Relaxed structures: P-3m1 Pr2O2Se(0001) on P-3m1 Pr2O3(0001)

1 cell of Pr2O2Se(0001) on 1 of Pr2O3(0001), with [1-210] along [11-20]; the film is strained by −3.6% and −3.6% in the plane and +3.2% along its normal. The learned potential PET-MAD placed the film on the substrate, for up to three pairs of terminations. DFT then relaxed up to 6 Å on each side of the interface, with the rest of the substrate held and the rest of the film rigid, and the same atoms of each slab alone.

The interface (15 O, 12 Pr and 3 Se atoms), relaxed in r2SCAN+rVV10:
30
Lattice="3.8818 0 0 -1.9409 3.3617 0 0 0 51.84" pbc="T T F"
O -0.001 2.239 6.548
Pr 1.939 1.116 7.205
O 0.003 0.006 8.758
Pr -0.002 2.24 10.273
O 1.943 1.121 10.956
O 0 2.241 12.747
Pr 1.941 1.121 13.396
O 0 0 14.883
Pr 0 2.241 16.371
O 1.941 1.121 17.02
O 0 2.241 18.786
Pr 1.94 1.12 19.438
O 1.94 3.361 20.935
Pr -0.002 2.241 22.433
O 1.939 1.12 23.085
O -0.002 2.24 24.864
Pr 1.939 1.12 25.527
Se 1.938 3.361 27.615
Pr -0.003 2.24 29.703
O 1.938 1.12 30.362
O -0.004 2.24 32.164
Pr 1.937 1.12 32.823
Se 1.937 3.361 34.919
Pr -0.004 2.24 37.015
O 1.938 1.12 37.673
O -0.004 2.24 39.475
Pr 1.937 1.12 40.134
Se 3.874 0.001 42.275
Pr -0.005 2.238 44.414
O 1.937 1.118 45.047

The strained slab of P-3m1 Pr2O2Se(0001) alone (6 O, 6 Pr and 3 Se atoms), relaxed in r2SCAN+rVV10:
15
Lattice="3.8818 0 0 -1.9409 3.3617 0 0 0 33.6" pbc="T T F"
O -0.009 2.236 6.766
Pr 1.932 1.116 7.413
Se 1.933 3.356 9.503
Pr -0.008 2.235 11.593
O 1.933 1.115 12.252
O -0.008 2.235 14.055
Pr 1.932 1.115 14.713
Se 1.932 3.356 16.809
Pr -0.008 2.235 18.906
O 1.933 1.115 19.564
O -0.008 2.235 21.366
Pr 1.932 1.115 22.025
Se 1.929 3.358 24.166
Pr -0.01 2.233 26.305
O 1.932 1.113 26.938
